Relaxed structures: Fm-3m NdS(100) on Fm-3m Cu(111)

5 cells of NdS(100) on 15 of Cu(111), with [031] along [3-41]; the film is strained by +2.3% and −1.6% in the plane and +0.1% along its normal. The learned potential PET-MAD placed the film on the substrate, for up to three pairs of terminations. DFT then relaxed up to 6 Å on each side of the interface, with the rest of the substrate held and the rest of the film rigid, and the same atoms of each slab alone.

The interface (90 Cu, 25 Nd and 25 S atoms), relaxed in r2SCAN+rVV10:
140
Lattice="-2.5239 8.7432 0 -8.8338 -2.1858 0 0 0 38.4" pbc="T T F"
Cu -7.571 -1.462 6.669
Cu -8.833 0.724 6.669
Cu -6.309 0.724 6.669
Cu -3.785 0.724 6.669
Cu -1.261 0.724 6.669
Cu -10.095 2.909 6.669
Cu -7.571 2.909 6.669
Cu -5.047 2.909 6.669
Cu -2.523 2.909 6.669
Cu -8.833 5.095 6.669
Cu -6.309 5.095 6.669
Cu -3.785 5.095 6.669
Cu -7.571 7.281 6.669
Cu -5.047 7.281 6.669
Cu -2.523 7.281 6.669
Cu -8.834 -0.734 8.696
Cu -6.31 -0.734 8.696
Cu -3.786 -0.734 8.696
Cu -7.572 1.452 8.696
Cu -5.048 1.452 8.696
Cu -2.524 1.452 8.696
Cu -8.834 3.638 8.696
Cu -6.31 3.638 8.696
Cu -3.786 3.638 8.696
Cu -1.262 3.638 8.696
Cu -10.096 5.823 8.696
Cu -7.572 5.824 8.696
Cu -5.048 5.824 8.696
Cu -2.524 5.824 8.696
Cu -3.786 8.009 8.696
Cu -8.829 -2.184 10.729
Cu -7.567 0.002 10.729
Cu -5.043 0.002 10.729
Cu -2.519 0.002 10.729
Cu -8.829 2.188 10.729
Cu -6.305 2.188 10.729
Cu -3.781 2.188 10.729
Cu -1.257 2.188 10.729
Cu -10.091 4.374 10.729
Cu -7.567 4.374 10.729
Cu -5.043 4.374 10.729
Cu -2.519 4.374 10.729
Cu -8.829 6.559 10.729
Cu -6.305 6.559 10.729
Cu -3.781 6.559 10.729
Cu -7.565 -1.457 12.776
Cu -8.825 0.735 12.775
Cu -6.304 0.73 12.786
Cu -3.778 0.731 12.778
Cu -1.255 0.734 12.783
Cu -10.09 2.918 12.774
Cu -7.565 2.909 12.792
Cu -5.04 2.92 12.77
Cu -2.519 2.91 12.791
Cu -8.824 5.099 12.772
Cu -6.307 5.102 12.78
Cu -3.774 5.098 12.78
Cu -7.567 7.293 12.789
Cu -5.042 7.287 12.772
Cu -2.521 7.289 12.788
Cu -8.809 -0.706 14.811
Cu -6.319 -0.735 14.835
Cu -3.754 -0.725 14.818
Cu -7.556 1.44 14.848
Cu -2.517 1.434 14.844
Cu -5.038 1.484 14.805
Cu -8.822 3.649 14.815
Cu -6.296 3.638 14.818
Cu -3.77 3.641 14.832
Cu -1.257 3.653 14.809
Cu -10.071 5.822 14.81
Cu -7.565 5.842 14.828
Cu -5.032 5.83 14.8
Cu -2.507 5.83 14.831
Cu -3.796 8.025 14.826
Cu -8.816 -2.182 16.782
Cu -5.015 0.003 16.765
Cu -8.831 2.181 16.837
Cu -1.229 2.185 16.822
Cu -5.029 4.383 16.846
Cu -6.298 2.18 16.901
Cu -3.765 2.174 16.892
Cu -10.053 4.384 16.892
Cu -7.535 4.366 16.856
Cu -2.51 4.357 16.907
Cu -8.817 6.572 16.937
Cu -6.276 6.567 16.857
Cu -3.753 6.569 16.856
Cu -7.538 -0.008 17.033
Cu -2.501 0.009 17.084
Nd -5.216 0.024 19.525
Nd -2.184 2.647 19.542
Nd -7.999 3.082 19.534
Nd -4.974 5.704 19.528
Nd -10.784 6.148 19.52
S -2.325 -0.191 19.852
S -8.108 0.237 19.858
S -5.094 2.854 19.866
S -2.07 5.494 19.859
S -7.882 5.936 19.859
S -5.221 0.026 22.603
S -2.192 2.648 22.602
S -7.999 3.085 22.602
S -4.971 5.71 22.6
S -10.777 6.145 22.6
Nd -2.321 -0.192 22.658
Nd -8.121 0.244 22.66
Nd -5.096 2.87 22.663
Nd -2.068 5.488 22.663
Nd -7.875 5.925 22.662
S -2.321 -0.192 25.532
Nd -5.223 0.027 25.532
S -8.126 0.245 25.532
Nd -2.195 2.65 25.532
S -5.097 2.868 25.532
Nd -8 3.087 25.532
S -2.068 5.491 25.532
Nd -4.971 5.71 25.532
S -7.873 5.928 25.532
Nd -10.776 6.147 25.532
Nd -2.32 -0.188 28.487
S -5.225 0.032 28.466
Nd -8.125 0.249 28.487
S -2.196 2.655 28.466
Nd -5.096 2.872 28.487
S -8.001 3.092 28.466
Nd -2.067 5.495 28.487
S -4.972 5.715 28.466
Nd -7.872 5.933 28.487
S -10.777 6.152 28.466
Nd -5.225 0.033 31.297
Nd -2.196 2.656 31.297
Nd -8.001 3.093 31.297
Nd -4.973 5.716 31.297
Nd -10.778 6.153 31.297
S -2.322 -0.184 31.556
S -8.127 0.253 31.556
S -5.098 2.876 31.556
S -2.07 5.499 31.556
S -7.875 5.936 31.556

The strained slab of Fm-3m NdS(100) alone (25 Nd and 25 S atoms), relaxed in r2SCAN+rVV10:
50
Lattice="-2.5239 8.7432 0 -8.8338 -2.1858 0 0 0 25.6" pbc="T T F"
S -2.323 -0.188 6.936
S -8.128 0.249 6.935
S -5.099 2.872 6.936
S -2.07 5.495 6.936
S -7.875 5.932 6.935
Nd -5.225 0.031 7.243
Nd -2.197 2.654 7.243
Nd -8.002 3.091 7.243
Nd -4.973 5.714 7.243
Nd -10.778 6.151 7.243
Nd -2.322 -0.189 9.894
Nd -8.127 0.248 9.894
Nd -5.098 2.871 9.894
Nd -2.07 5.494 9.894
Nd -7.875 5.931 9.894
S -5.225 0.03 9.986
S -2.196 2.653 9.986
S -8.001 3.09 9.986
S -4.972 5.713 9.986
S -10.777 6.15 9.986
S -2.321 -0.191 12.801
Nd -5.223 0.028 12.801
S -8.126 0.247 12.801
Nd -2.195 2.651 12.801
S -5.097 2.869 12.801
Nd -8 3.088 12.801
S -2.068 5.492 12.801
Nd -4.971 5.711 12.801
S -7.873 5.93 12.801
Nd -10.776 6.148 12.801
S -5.225 0.033 15.736
S -2.196 2.656 15.736
S -8.001 3.093 15.736
S -4.973 5.716 15.736
S -10.777 6.153 15.736
Nd -2.32 -0.187 15.757
Nd -8.125 0.251 15.757
Nd -5.096 2.874 15.757
Nd -2.068 5.497 15.757
Nd -7.873 5.934 15.757
Nd -5.225 0.034 18.566
Nd -2.197 2.658 18.566
Nd -8.002 3.095 18.566
Nd -4.973 5.718 18.566
Nd -10.778 6.155 18.566
S -2.322 -0.183 18.825
S -8.127 0.254 18.825
S -5.099 2.877 18.825
S -2.07 5.5 18.825
S -7.875 5.937 18.825
